Relaxed point defects in LaP3As2 (P21/m)

Each is one defect in a periodic cell, named by the atoms that it adds and removes. Nearby atoms may have rearranged, and its site needn't be the most stable one. Unless it was free, the lattice is the bulk crystal's, which may come from another functional.

One La vacancy (As16La7P24, charge -3), loosely relaxed in r2SCAN:
47
Lattice="-8.0467 0 -5.2171 0 -10.1451 0 -3.0436 0 11.2683" pbc="T T T"
P -7.11 -4.491 -2.95
P -7.125 -0.641 -2.947
La -4.83 -2.541 -2.14
P -5.517 -9.705 -1.939
P -5.49 -5.525 -1.897
P -8.175 -7.597 -0.144
P -3.302 -7.613 -0.144
As -1.594 -9.195 -0.001
As -1.608 -6.004 -0.011
As -6.469 -9.13 0.102
As -6.446 -6.092 0.137
As -3.136 -4.093 0.257
As -3.116 -0.976 0.257
P -1.374 -2.535 0.387
As -7.9 -4.137 0.464
As -7.912 -0.936 0.466
P -6.215 -2.528 0.565
P -4.006 -4.454 2.398
P -3.992 -0.63 2.405
La -4.725 -7.604 2.527
P -8.734 -4.519 2.607
P -8.734 -0.572 2.621
La -9.502 -7.604 2.712
La -1.501 -2.552 3.288
P -2.425 -9.568 3.373
P -2.419 -5.642 3.377
La -6.316 -2.535 3.479
P -7.152 -9.573 3.645
P -7.127 -5.612 3.667
As -3.212 -9.181 5.53
P -4.948 -7.616 5.479
As -3.217 -6.03 5.521
P -9.757 -7.601 5.673
As -8.049 -9.142 5.772
As -8.028 -6.076 5.782
As -4.657 -4.091 5.879
As -4.644 -0.975 5.891
P -2.911 -2.537 6.009
As -9.417 -4.095 6.175
P -7.666 -2.523 6.155
As -9.431 -0.982 6.16
P -5.516 -4.491 7.996
P -5.486 -0.581 8.02
La -6.35 -7.601 8.213
La -3.053 -2.54 8.97
P -3.923 -9.571 9.055
P -3.928 -5.603 9.058

One La vacancy (As16La7P24, charge -2, atomic moments summing to 0.5 μB), loosely relaxed in r2SCAN:
47
Lattice="-8.0467 0 -5.2171 0 -10.1451 0 -3.0436 0 11.2683" pbc="T T T"
P -7.129 -4.389 -2.946
P -7.143 -0.664 -2.942
La -4.687 -2.551 -2.074
P -5.568 -9.71 -1.974
P -5.575 -5.534 -1.978
P -8.16 -7.609 -0.145
P -3.306 -7.6 -0.146
As -1.604 -9.192 -0.01
As -1.595 -6.012 -0.004
As -6.472 -9.149 0.112
As -6.458 -6.078 0.115
As -3.129 -4.115 0.283
As -3.124 -0.959 0.282
P -1.398 -2.537 0.369
As -7.907 -4.131 0.452
As -7.912 -0.95 0.466
P -6.207 -2.536 0.567
P -4.009 -4.463 2.414
P -4.006 -0.624 2.421
La -4.751 -7.594 2.515
P -8.74 -4.518 2.595
P -8.737 -0.575 2.619
La -9.504 -7.598 2.713
La -1.527 -2.556 3.294
P -2.421 -9.562 3.353
P -2.413 -5.648 3.376
La -6.321 -2.539 3.486
P -7.152 -9.59 3.656
P -7.142 -5.609 3.673
As -3.207 -9.184 5.51
P -4.939 -7.612 5.464
As -3.21 -6.03 5.523
P -9.756 -7.61 5.675
As -8.04 -9.14 5.786
As -8.033 -6.078 5.797
As -4.653 -4.097 5.885
As -4.639 -0.97 5.899
P -2.914 -2.538 6.01
As -9.423 -4.08 6.142
As -9.426 -0.985 6.147
P -7.675 -2.529 6.196
P -5.496 -4.504 8.01
P -5.474 -0.575 8.032
La -6.303 -7.594 8.195
La -3.052 -2.543 8.956
P -3.905 -9.571 9.059
P -3.904 -5.608 9.071

One As vacancy (As15La8P24, charge +1), loosely relaxed in r2SCAN:
47
Lattice="-8.0467 0 -5.2171 0 -10.1451 0 -3.0436 0 11.2683" pbc="T T T"
P -7.228 -0.655 -3.053
La -8.155 -7.684 -2.957
P -7.351 -4.484 -2.841
La -4.713 -2.496 -2.179
P -5.663 -9.621 -2.057
P -5.865 -5.667 -2.022
P -3.409 -7.59 -0.212
As -1.697 -9.181 -0.112
As -1.652 -6.044 -0.073
P -8.13 -7.559 0.024
As -6.461 -9.18 0.1
As -6.404 -6.019 0.291
As -3.115 -4.117 0.271
As -3.117 -0.983 0.273
P -1.395 -2.554 0.384
As -7.874 -4.095 0.499
As -7.889 -0.971 0.482
P -6.152 -2.517 0.589
P -3.91 -4.526 2.433
P -3.951 -0.563 2.414
La -4.794 -7.62 2.513
P -8.721 -0.562 2.629
P -8.63 -4.41 2.704
La -9.605 -7.55 2.753
P -2.323 -9.633 3.43
P -2.308 -5.691 3.383
La -1.479 -2.602 3.357
P -7.175 -9.52 3.613
P -7.15 -5.734 3.588
La -6.265 -2.524 3.569
As -3.139 -9.188 5.55
P -4.86 -7.593 5.458
As -3.147 -6.018 5.573
As -8.038 -9.119 5.74
P -9.686 -7.422 5.684
As -7.872 -5.936 5.76
As -4.666 -4.131 5.933
As -4.654 -0.935 5.893
P -2.968 -2.54 6.015
As -9.343 -1.158 6.103
P -7.768 -2.804 6.171
P -5.494 -0.528 8.014
La -6.354 -7.594 8.093
P -5.451 -4.475 8.124
P -3.874 -9.573 9.039
La -3.034 -2.48 8.952
P -3.831 -5.616 9.084

One As vacancy (As15La8P24, charge +3), loosely relaxed in r2SCAN:
47
Lattice="-8.0467 0 -5.2171 0 -10.1451 0 -3.0436 0 11.2683" pbc="T T T"
La -8.06 -7.802 -2.964
P -7.14 -0.699 -2.92
P -8.092 -4.691 -2.67
La -4.797 -2.618 -2.261
P -6.168 -5.526 -2.088
P -5.597 -9.581 -2.023
P -3.406 -7.593 -0.258
As -1.736 -9.21 -0.125
As -1.596 -6.11 -0.121
As -6.388 -9.186 0.144
P -8.124 -7.636 0.062
As -6.488 -5.992 0.178
As -3.046 -4.175 0.227
As -3.162 -1.008 0.221
P -1.408 -2.531 0.372
As -7.94 -4.069 0.518
As -7.819 -0.973 0.51
P -6.135 -2.587 0.598
P -3.989 -0.584 2.387
La -4.817 -7.602 2.458
P -3.629 -4.598 2.458
P -8.653 -4.459 2.69
P -8.642 -0.565 2.668
La -9.579 -7.583 2.764
P -1.964 -5.759 3.312
P -2.433 -9.526 3.371
La -1.588 -2.352 3.384
P -7.108 -9.523 3.647
P -7.1 -5.657 3.601
La -6.293 -2.59 3.589
P -4.734 -7.387 5.418
As -3.201 -9.151 5.539
As -2.924 -5.934 5.607
P -9.611 -7.389 5.683
As -7.955 -9.096 5.765
As -7.883 -5.768 5.783
As -4.497 -4.054 5.912
As -4.701 -0.916 5.898
P -8.213 -3.131 5.985
P -2.917 -2.381 6.154
As -9.438 -1.028 6.199
P -5.547 -0.526 8.033
La -6.425 -7.49 8.071
P -5.334 -4.454 8.083
P -3.939 -9.618 9.003
P -3.849 -5.734 8.987
La -2.696 -2.623 9.134

One As vacancy (As15La8P24, charge -1), loosely relaxed in r2SCAN:
47
Lattice="-8.0467 0 -5.2171 0 -10.1451 0 -3.0436 0 11.2683" pbc="T T T"
P -7.229 -0.697 -3.062
P -7.126 -4.547 -2.973
La -7.978 -7.485 -2.85
La -4.892 -2.69 -2.215
P -5.701 -9.636 -2.035
P -5.667 -5.686 -1.841
P -3.321 -7.693 -0.25
As -1.642 -6.083 -0.057
As -1.553 -9.207 -0.032
As -6.497 -9.176 0.116
P -8.218 -7.596 0.133
As -6.456 -6.063 0.313
As -3.119 -4.155 0.262
As -3.025 -0.992 0.274
As -7.853 -4.064 0.382
P -1.357 -2.628 0.374
As -7.903 -0.987 0.459
P -6.139 -2.503 0.563
P -3.988 -4.551 2.401
P -3.871 -0.59 2.421
La -4.672 -7.655 2.54
P -8.823 -4.388 2.474
P -8.724 -0.598 2.608
La -9.573 -7.555 2.934
La -1.491 -2.66 3.292
P -2.343 -9.537 3.466
P -2.388 -5.65 3.46
La -6.214 -2.487 3.509
P -7.171 -9.513 3.554
P -7.433 -5.49 3.699
As -8.83 -4.665 5.431
P -4.99 -7.617 5.465
As -3.218 -9.156 5.609
As -3.243 -6.072 5.587
As -7.968 -9.201 5.704
As -4.725 -4.163 5.92
P -3.028 -2.554 5.946
As -4.687 -0.918 5.919
P -9.089 -7.098 6.138
P -7.59 -2.686 6.132
As -9.403 -1.156 6.088
La -6.659 -7.622 8.042
P -5.516 -4.625 8.057
P -5.419 -0.493 8.095
La -3.104 -2.567 8.877
P -3.83 -5.605 9.113
P -3.718 -9.689 9.152

One As vacancy (As15La8P24, charge -3), relaxed in r2SCAN:
47
Lattice="-8.0467 0 -5.2171 0 -10.1451 0 -3.0436 0 11.2683" pbc="T T T"
P -7.258 -0.662 -3.101
La -8.02 -7.461 -2.882
P -7.234 -4.491 -2.929
La -4.978 -2.665 -2.291
P -5.714 -9.61 -2.07
P -5.727 -5.657 -1.923
P -3.357 -7.616 -0.257
As -1.605 -9.151 -0.07
As -1.651 -6.018 -0.073
As -6.476 -9.225 0.104
P -8.166 -7.621 0.076
As -3.12 -4.083 0.235
As -6.396 -6.111 0.278
As -3.065 -0.951 0.271
P -1.363 -2.551 0.378
As -7.858 -4.166 0.513
As -7.912 -1.024 0.457
P -6.16 -2.551 0.567
P -4.016 -4.526 2.354
P -3.845 -0.582 2.444
La -4.711 -7.615 2.532
P -8.744 -0.603 2.593
P -8.616 -4.502 2.688
La -9.48 -7.533 2.845
La -1.456 -2.671 3.326
P -2.301 -9.501 3.438
P -2.431 -5.635 3.431
La -6.359 -2.568 3.532
P -7.2 -9.568 3.618
P -7.102 -5.771 3.708
P -4.917 -7.643 5.462
As -3.11 -9.145 5.609
As -3.246 -6.03 5.58
P -9.658 -7.54 5.742
As -8.09 -9.231 5.751
As -8.12 -5.774 5.8
As -4.714 -4.104 5.926
As -4.626 -0.919 5.879
P -2.951 -2.556 5.98
As -9.366 -1.214 6.074
P -7.508 -2.53 6.169
La -6.525 -7.53 8.019
P -5.433 -0.519 8.042
P -5.464 -4.519 8.087
La -3.126 -2.434 8.888
P -3.806 -9.548 9.06
P -3.783 -5.537 9.12

One As vacancy (As15La8P24, charge +2, atomic moments summing to 0.5 μB), loosely relaxed in r2SCAN:
47
Lattice="-8.0467 0 -5.2171 0 -10.1451 0 -3.0436 0 11.2683" pbc="T T T"
La -8.03 -7.795 -2.964
P -7.156 -0.704 -2.913
P -8.122 -4.698 -2.664
La -4.789 -2.587 -2.261
P -6.18 -5.51 -2.099
P -5.606 -9.583 -2.02
P -3.408 -7.6 -0.262
As -1.73 -9.217 -0.143
As -1.598 -6.107 -0.116
As -6.4 -9.185 0.143
P -8.125 -7.627 0.065
As -6.488 -5.983 0.163
As -3.049 -4.179 0.236
As -3.153 -1.013 0.218
P -1.407 -2.543 0.382
As -7.94 -4.068 0.528
As -7.829 -0.964 0.523
P -6.143 -2.576 0.599
La -4.824 -7.614 2.45
P -3.993 -0.594 2.38
P -3.643 -4.607 2.463
P -8.653 -4.473 2.693
P -8.642 -0.556 2.684
La -9.59 -7.586 2.751
P -2.425 -9.533 3.345
P -1.97 -5.774 3.305
La -1.599 -2.355 3.392
P -7.091 -5.659 3.615
La -6.331 -2.579 3.589
P -7.102 -9.515 3.667
P -4.705 -7.38 5.4
As -3.193 -9.162 5.51
As -2.907 -5.917 5.597
P -9.642 -7.384 5.657
As -7.973 -9.069 5.778
As -7.882 -5.806 5.79
As -4.503 -4.054 5.92
As -4.709 -0.917 5.885
P -8.191 -3.13 5.998
P -2.925 -2.377 6.183
As -9.426 -1.043 6.212
P -5.608 -0.476 7.973
La -6.287 -7.537 8.08
P -5.361 -4.482 8.067
P -3.94 -9.655 8.993
P -3.804 -5.667 9.028
La -2.687 -2.625 9.161

One As vacancy (As15La8P24, charge -2, atomic moments summing to 0.5 μB), relaxed in r2SCAN:
47
Lattice="-8.0467 0 -5.2171 0 -10.1451 0 -3.0436 0 11.2683" pbc="T T T"
P -7.256 -0.637 -3.076
La -8.013 -7.469 -2.884
P -7.204 -4.488 -2.939
La -4.953 -2.672 -2.262
P -5.689 -9.611 -2.058
P -5.724 -5.674 -1.93
P -3.366 -7.614 -0.205
As -1.626 -9.164 -0.073
As -1.649 -6.02 -0.07
As -6.463 -9.222 0.111
P -8.16 -7.627 0.071
As -6.402 -6.109 0.282
As -3.112 -4.091 0.252
As -3.074 -0.962 0.271
P -1.363 -2.553 0.381
As -7.86 -4.164 0.503
As -7.904 -1.014 0.463
P -6.163 -2.554 0.573
P -3.996 -4.522 2.373
P -3.882 -0.564 2.43
La -4.74 -7.608 2.535
P -8.728 -0.588 2.604
P -8.642 -4.487 2.673
La -9.514 -7.543 2.799
La -1.429 -2.688 3.323
P -2.297 -9.559 3.441
P -2.408 -5.645 3.428
La -6.343 -2.553 3.526
P -7.193 -9.535 3.622
P -7.117 -5.732 3.684
P -4.931 -7.632 5.469
As -3.144 -9.158 5.576
As -3.235 -6.038 5.571
P -9.686 -7.482 5.698
As -8.072 -9.161 5.753
As -8.017 -5.835 5.818
As -4.687 -4.108 5.926
As -4.623 -0.938 5.875
P -2.936 -2.554 5.973
P -7.65 -2.614 6.143
As -9.399 -1.157 6.08
P -5.464 -0.554 8.024
La -6.413 -7.558 8.11
P -5.453 -4.501 8.083
La -3.121 -2.431 8.889
P -3.871 -9.528 9.031
P -3.789 -5.55 9.114

One P vacancy (As16La8P23, charge +1), loosely relaxed in r2SCAN:
47
Lattice="-8.0467 0 -5.2171 0 -10.1451 0 -3.0436 0 11.2683" pbc="T T T"
P -7.144 -4.492 -2.99
P -7.155 -0.546 -3.007
La -8.075 -7.545 -2.752
La -4.656 -2.565 -2.085
P -5.614 -9.528 -2.006
P -5.644 -5.715 -1.959
P -3.391 -7.628 -0.168
As -1.662 -9.182 -0.042
As -6.555 -9.059 0.006
As -6.665 -6.181 0.028
As -1.676 -6.053 -0.045
As -3.15 -4.141 0.291
As -3.122 -0.958 0.287
As -7.924 -4.094 0.432
P -1.434 -2.566 0.372
As -7.905 -0.942 0.447
P -6.181 -2.505 0.558
P -3.998 -4.557 2.405
P -3.973 -0.515 2.404
La -4.853 -7.589 2.469
P -8.743 -4.489 2.583
P -8.727 -0.553 2.603
La -9.468 -7.599 2.838
La -1.536 -2.532 3.326
P -2.333 -9.595 3.432
P -2.348 -5.598 3.439
La -6.321 -2.538 3.49
P -7.148 -9.53 3.606
P -7.169 -5.66 3.622
P -4.87 -7.621 5.424
As -3.15 -9.174 5.572
As -3.142 -6.064 5.576
P -9.731 -7.606 5.734
As -7.977 -9.161 5.762
As -7.978 -6.044 5.776
As -4.624 -4.133 5.912
As -4.621 -0.964 5.926
P -2.921 -2.552 6.027
As -9.401 -4.091 6.111
As -9.397 -0.963 6.107
P -7.679 -2.528 6.244
P -5.495 -4.551 8.035
P -5.458 -0.583 8.079
La -6.247 -7.607 8.156
La -3.033 -2.55 8.95
P -3.868 -9.579 9.083
P -3.87 -5.618 9.097

One P vacancy (As16La8P23, charge +3), loosely relaxed in r2SCAN:
47
Lattice="-8.0467 0 -5.2171 0 -10.1451 0 -3.0436 0 11.2683" pbc="T T T"
P -7.146 -4.499 -2.989
P -7.152 -0.537 -3.022
La -8.051 -7.532 -2.772
La -4.685 -2.577 -2.078
P -5.598 -9.54 -2.024
P -5.639 -5.706 -1.934
P -3.397 -7.634 -0.199
As -1.658 -9.177 -0.043
As -6.481 -9.095 0.012
As -6.697 -6.218 0.032
As -1.685 -6.058 -0.041
As -3.145 -4.128 0.293
As -3.107 -0.968 0.296
P -1.419 -2.573 0.412
As -7.897 -0.933 0.443
As -7.919 -4.108 0.457
P -6.19 -2.524 0.601
La -4.883 -7.574 2.443
P -3.973 -4.524 2.434
P -3.956 -0.53 2.432
P -8.708 -4.463 2.629
P -8.721 -0.561 2.611
La -9.686 -7.545 2.799
P -2.323 -9.617 3.43
P -2.371 -5.65 3.395
La -1.428 -2.563 3.357
La -6.175 -2.555 3.548
P -7.187 -9.513 3.563
P -7.189 -5.702 3.58
P -4.863 -7.624 5.437
As -3.142 -9.188 5.573
As -3.155 -6.056 5.555
As -7.99 -9.151 5.741
P -9.731 -7.574 5.713
As -7.973 -6.033 5.763
As -4.624 -4.136 5.92
As -4.627 -0.945 5.939
P -2.928 -2.553 6.017
As -9.391 -4.082 6.119
As -9.412 -0.948 6.085
P -7.677 -2.5 6.228
La -6.346 -7.568 8.123
P -5.485 -4.526 8.052
P -5.451 -0.579 8.1
La -3.01 -2.588 8.977
P -3.878 -9.563 9.064
P -3.884 -5.626 9.089

One P vacancy (As16La8P23, charge -1), loosely relaxed in r2SCAN:
47
Lattice="-8.0467 0 -5.2171 0 -10.1451 0 -3.0436 0 11.2683" pbc="T T T"
P -7.103 -4.524 -3.04
P -7.167 -0.533 -2.964
La -7.931 -7.555 -2.661
La -4.784 -2.471 -2.105
P -5.411 -5.474 -1.963
P -5.658 -9.494 -1.845
P -3.4 -7.61 -0.194
As -6.639 -6.179 -0.137
As -1.664 -9.154 -0.025
As -6.978 -8.978 0.028
As -1.683 -6.035 -0.034
As -3.14 -4.1 0.299
As -3.109 -0.949 0.305
As -7.851 -4.132 0.433
P -1.4 -2.535 0.415
As -7.889 -1.057 0.516
P -6.127 -2.568 0.602
La -5.004 -7.627 2.336
P -3.97 -4.61 2.41
P -3.967 -0.484 2.421
P -8.742 -4.522 2.561
P -8.759 -0.652 2.637
La -9.478 -7.645 2.812
La -1.475 -2.537 3.358
P -2.269 -9.649 3.472
P -2.276 -5.571 3.463
La -6.291 -2.565 3.488
P -7.202 -9.568 3.607
P -7.17 -5.695 3.579
P -4.861 -7.626 5.351
As -3.134 -9.175 5.566
As -3.129 -6.075 5.554
P -9.725 -7.601 5.723
As -7.968 -6.05 5.739
As -7.999 -9.175 5.768
As -4.606 -4.134 5.906
As -4.605 -0.959 5.936
P -2.903 -2.548 6.033
As -9.402 -4.099 6.071
P -7.69 -2.523 6.206
As -9.433 -0.964 6.15
P -5.489 -4.527 8.02
La -6.269 -7.593 8.147
P -5.45 -0.563 8.078
La -3.074 -2.564 8.953
P -3.866 -9.558 9.096
P -3.892 -5.634 9.087

One interstitial La atom (As16La9P24, charge +3), loosely relaxed in r2SCAN:
49
Lattice="-8.0467 0 -5.2171 0 -10.1451 0 -3.0436 0 11.2683" pbc="T T T"
P -7.219 -4.523 -2.931
La -7.998 -7.553 -2.777
P -7.172 -0.572 -2.826
La -4.876 -2.593 -2.143
P -5.575 -9.515 -1.948
P -5.617 -5.619 -1.886
As -1.59 -9.096 -0.171
P -3.311 -7.545 -0.15
As -2.974 -0.943 -0.201
As -1.602 -5.976 0.024
P -8.103 -7.691 0.204
As -6.469 -6.001 0.218
As -6.268 -9.149 0.258
As -3.046 -4.038 0.349
P -1.311 -2.464 0.39
As -7.871 -4.066 0.6
As -7.738 -0.907 0.58
P -6.103 -2.548 0.667
P -3.336 -1.035 2.119
La -4.699 -7.101 2.596
P -3.754 -4.314 2.569
P -8.702 -4.363 2.73
P -8.763 -0.53 2.668
P -2.236 -9.582 2.946
La -9.37 -7.222 3.048
La -1.283 -2.632 3.417
As -4.782 -9.907 3.501
P -2.241 -5.616 3.56
La -6.385 -2.622 3.586
P -7.349 -9.398 3.716
P -7.134 -5.516 3.799
P -4.909 -7.503 5.516
As -3.117 -6.082 5.692
La -2.701 -9.384 5.781
As -8.022 -9.153 5.93
P -9.666 -7.517 5.865
As -7.959 -5.926 5.94
As -4.983 -1.188 5.93
As -4.561 -4.114 5.99
P -2.95 -2.336 6
As -9.515 -4.094 6.191
P -7.833 -2.492 6.226
As -9.529 -0.888 6.237
P -5.385 -0.315 7.985
P -5.4 -4.375 8.143
La -6.28 -7.456 8.178
P -3.66 -9.551 8.942
La -2.971 -2.573 8.989
P -3.866 -5.599 9.136

One interstitial La atom (As16La9P24, charge +2, atomic moments summing to 0.5 μB), loosely relaxed in r2SCAN:
49
Lattice="-8.0467 0 -5.2171 0 -10.1451 0 -3.0436 0 11.2683" pbc="T T T"
P -7.249 -4.507 -2.963
P -7.142 -0.542 -2.866
La -8.019 -7.521 -2.83
La -4.839 -2.605 -2.062
P -5.563 -9.48 -1.97
P -5.651 -5.612 -1.927
As -1.596 -9.134 -0.211
P -3.327 -7.558 -0.141
As -3.007 -0.95 -0.146
As -1.61 -6.008 0.014
P -8.119 -7.651 0.146
As -6.28 -9.106 0.229
As -6.496 -5.961 0.189
As -3.044 -4.07 0.367
P -1.318 -2.498 0.364
As -7.875 -4.01 0.616
As -7.75 -0.872 0.602
P -6.1 -2.498 0.729
P -3.253 -1.049 2.114
La -4.804 -7.051 2.572
P -3.724 -4.313 2.604
P -8.693 -4.309 2.742
P -8.748 -0.429 2.689
P -2.041 -9.686 2.972
La -9.31 -7.2 2.995
As -4.573 -9.838 3.357
La -1.29 -2.646 3.428
P -2.241 -5.651 3.586
P -7.24 -9.365 3.689
La -6.278 -2.531 3.69
P -7.129 -5.462 3.805
P -4.946 -7.521 5.509
La -2.732 -9.429 5.732
As -3.16 -6.106 5.708
P -9.65 -7.548 5.814
As -7.947 -9.137 5.9
As -7.974 -5.919 5.926
As -4.55 -4.059 6.002
P -2.952 -2.342 6.032
As -4.986 -1.069 6.059
As -9.514 -4.067 6.175
As -9.461 -0.879 6.2
P -7.795 -2.505 6.282
P -5.406 -4.424 8.141
La -6.29 -7.46 8.173
P -5.594 -0.83 8.235
P -4.069 -9.561 8.813
La -2.993 -2.579 8.975
P -3.855 -5.63 9.128

One interstitial As atom (As17La8P24, charge +1), loosely relaxed in r2SCAN:
49
Lattice="-8.0467 0 -5.2171 0 -10.1451 0 -3.0436 0 11.2683" pbc="T T T"
La -8.087 -7.607 -2.957
P -7.265 -4.607 -2.966
P -7.277 -0.48 -2.979
La -5.248 -2.543 -2.095
P -5.615 -9.573 -1.988
P -5.594 -5.656 -1.96
As -1.673 -9.201 -0.206
P -3.359 -7.609 -0.221
As -1.669 -6.011 -0.187
P -8.141 -7.614 0.009
As -6.42 -9.168 0.15
As -6.418 -6.057 0.177
As -3.079 -4.06 0.24
As -3.062 -1.015 0.248
As -7.879 -4.131 0.491
P -1.297 -2.546 0.472
As -7.874 -0.948 0.51
P -6.189 -2.541 0.675
P -3.906 -4.517 2.368
P -3.898 -0.571 2.381
La -4.712 -7.59 2.536
P -8.679 -4.612 2.608
P -8.66 -0.489 2.639
La -9.583 -7.626 2.679
P -2.302 -5.668 3.344
P -2.322 -9.537 3.355
La -1.594 -2.529 3.363
La -6.297 -2.534 3.536
P -7.044 -9.577 3.685
P -7.038 -5.595 3.692
As -3.132 -9.154 5.498
P -4.857 -7.587 5.47
As -3.089 -6.042 5.484
P -9.701 -7.595 5.608
As -4.488 -4.084 5.705
As -4.533 -0.968 5.719
As -7.954 -9.129 5.772
As -7.944 -6.074 5.764
As -9.45 -4.218 6.207
P -7.83 -2.532 6.19
P -2.872 -2.505 6.175
As -9.447 -0.856 6.184
P -5.472 -4.669 7.725
P -5.546 -0.433 7.733
La -6.39 -7.583 8.137
As -5.396 -2.565 8.76
P -3.924 -9.629 8.893
P -3.845 -5.557 8.948
La -2.484 -2.561 9.158

One interstitial As atom (As17La8P24, charge +3), loosely relaxed in r2SCAN:
49
Lattice="-8.0467 0 -5.2171 0 -10.1451 0 -3.0436 0 11.2683" pbc="T T T"
P -7.386 -4.635 -3.206
P -7.413 -0.44 -3.227
La -8.134 -7.598 -2.943
P -5.747 -9.605 -2.148
P -5.72 -5.618 -2.111
La -5.668 -2.533 -2.072
P -3.422 -7.556 -0.327
As -1.757 -9.147 -0.106
As -1.692 -6.041 -0.06
P -1.673 -2.505 -0.099
P -8.136 -7.626 0.012
As -6.426 -9.188 0.05
As -6.451 -6.032 0.074
As -3.299 -4.226 0.236
As -3.337 -0.845 0.203
As -7.875 -4.091 0.426
As -7.842 -0.981 0.467
P -6.141 -2.556 0.772
P -3.924 -0.6 2.442
La -4.738 -7.59 2.494
P -8.739 -4.576 2.529
P -3.889 -4.482 2.466
P -8.648 -0.534 2.592
La -9.44 -7.627 2.761
La -1.705 -2.546 3.188
P -2.343 -9.554 3.394
P -2.272 -5.637 3.409
P -7.034 -9.579 3.596
P -7.086 -5.603 3.572
La -6.291 -2.54 3.633
P -4.871 -7.577 5.458
As -3.072 -6.072 5.548
As -3.143 -9.141 5.551
As -7.89 -9.21 5.712
P -9.584 -7.609 5.714
As -7.896 -5.996 5.691
As -4.528 -0.956 5.838
As -4.461 -4.123 5.853
P -2.816 -2.504 6.016
As -9.351 -4.082 6.09
As -9.338 -0.974 6.079
P -7.622 -2.538 6.422
La -6.599 -7.597 8.03
P -5.197 -4.755 7.998
P -5.325 -0.421 7.981
As -5.793 -2.6 8.898
La -2.627 -2.525 8.954
P -3.755 -9.617 9.11
P -3.594 -5.529 9.22

One interstitial As atom (As17La8P24, charge -1), loosely relaxed in r2SCAN:
49
Lattice="-8.0467 0 -5.2171 0 -10.1451 0 -3.0436 0 11.2683" pbc="T T T"
P -7.658 -4.678 -4.227
P -7.257 -0.541 -3.003
La -8.068 -7.568 -2.907
As -6.827 -3.935 -2.313
P -5.708 -9.457 -2.035
P -5.696 -5.888 -1.88
La -4.552 -2.108 -1.935
P -3.524 -7.786 -0.209
As -1.839 -6.22 -0.145
As -1.716 -9.245 0.048
P -8.249 -7.693 0.06
As -6.505 -9.221 0.161
As -3.02 -4.1 0.241
As -6.482 -6.175 0.285
As -7.874 -4.182 0.439
P -0.956 -3.028 0.481
As -7.882 -1.07 0.473
As -3.084 -1.048 0.614
P -6.136 -2.601 0.653
P -3.965 -4.427 2.349
P -4.127 -0.393 2.548
La -4.751 -7.541 2.567
P -8.652 -4.596 2.58
P -8.763 -0.648 2.613
La -9.534 -7.625 2.772
La -1.758 -2.354 3.18
P -2.38 -5.569 3.394
P -2.418 -9.505 3.492
P -7.044 -5.764 3.524
P -7.209 -9.596 3.628
La -6.35 -2.518 3.564
P -4.893 -7.598 5.5
As -9.133 -4.052 5.517
As -3.189 -5.999 5.552
As -3.163 -9.148 5.663
P -9.659 -7.555 5.691
As -7.822 -6.073 5.685
As -8.019 -9.194 5.774
As -4.684 -4.098 5.917
As -4.627 -0.924 5.923
P -2.952 -2.531 5.966
As -9.445 -0.999 6.15
P -7.67 -2.498 6.362
P -5.484 -4.483 8.078
P -5.376 -0.51 8.085
La -6.298 -7.564 8.198
La -3.083 -2.557 8.859
P -3.92 -5.723 9.043
P -3.821 -9.578 9.197

One interstitial As atom (As17La8P24, charge -3), loosely relaxed in r2SCAN:
49
Lattice="-8.0467 0 -5.2171 0 -10.1451 0 -3.0436 0 11.2683" pbc="T T T"
P -7.369 -4.451 -3.074
P -7.166 -0.527 -2.991
La -7.976 -7.645 -2.904
La -4.982 -2.548 -2.261
P -5.6 -9.466 -2.102
P -5.764 -5.584 -2.035
P -3.47 -7.498 -0.202
As -1.859 -9.183 -0.07
As -1.633 -6.069 -0.051
P -8.139 -7.713 0.039
As -6.236 -9.103 0.13
As -6.537 -6.016 0.142
As -3.099 -4.107 0.26
As -3.336 -0.977 0.293
P -1.495 -2.422 0.409
As -7.655 -0.919 0.436
As -7.976 -4.024 0.487
P -6.093 -2.648 0.528
P -3.797 -4.592 2.436
P -3.996 -0.627 2.51
La -4.549 -7.594 2.596
P -8.748 -4.226 2.673
La -9.5 -7.311 2.76
P -7.759 -0.702 2.758
As -9.976 -0.172 3.122
La -1.564 -2.504 3.35
P -2.369 -9.607 3.395
P -7.057 -8.91 3.411
P -2.175 -5.626 3.513
P -7.245 -5.564 3.613
La -6.015 -2.873 3.574
P -4.841 -7.586 5.499
As -3.125 -9.216 5.613
As -3.086 -6.067 5.615
As -7.831 -9.05 5.652
P -9.688 -7.618 5.667
As -8.055 -5.945 5.777
As -4.816 -0.971 5.875
As -9.507 -0.835 5.887
As -4.695 -4.205 5.96
P -3.072 -2.517 5.981
As -9.576 -3.986 6.051
P -7.806 -2.467 6.051
P -5.743 -0.734 8.009
La -6.409 -7.555 8.103
P -5.585 -4.607 8.065
La -3.423 -2.647 8.911
P -4.315 -9.542 8.983
P -3.933 -5.698 9.053

One interstitial P atom (As16La8P25, charge +1), loosely relaxed in r2SCAN:
49
Lattice="-8.0467 0 -5.2171 0 -10.1451 0 -3.0436 0 11.2683" pbc="T T T"
P -7.253 -0.467 -2.973
La -8.087 -7.6 -2.948
P -7.238 -4.584 -2.949
La -5.154 -2.502 -2.11
P -5.602 -9.546 -1.975
P -5.569 -5.627 -1.94
As -1.679 -9.213 -0.22
P -3.352 -7.604 -0.211
As -1.658 -6.01 -0.179
P -8.146 -7.598 0.01
As -6.425 -9.151 0.157
As -6.414 -6.046 0.182
As -3.055 -4.048 0.243
As -3.055 -1.025 0.248
As -7.881 -4.124 0.483
P -1.277 -2.533 0.483
As -7.88 -0.933 0.507
P -6.193 -2.528 0.641
P -3.902 -4.519 2.36
P -3.915 -0.578 2.368
La -4.714 -7.592 2.536
P -8.693 -4.596 2.599
P -8.666 -0.489 2.643
La -9.566 -7.625 2.686
P -2.346 -9.551 3.372
P -2.308 -5.674 3.35
La -1.569 -2.529 3.369
La -6.306 -2.544 3.505
P -7.045 -9.574 3.679
P -7.06 -5.605 3.677
As -3.176 -9.164 5.516
P -4.887 -7.583 5.468
As -3.103 -6.055 5.491
P -9.685 -7.602 5.624
As -4.484 -4.078 5.691
As -4.556 -1.006 5.706
As -7.932 -9.136 5.78
As -7.948 -6.06 5.764
As -9.459 -4.21 6.208
P -7.83 -2.535 6.169
P -2.864 -2.508 6.161
As -9.439 -0.849 6.181
P -5.464 -4.583 7.745
P -5.601 -0.614 7.752
La -6.389 -7.546 8.153
P -5.357 -2.615 8.722
P -4.01 -9.666 8.856
P -3.854 -5.573 8.943
La -2.533 -2.553 9.164
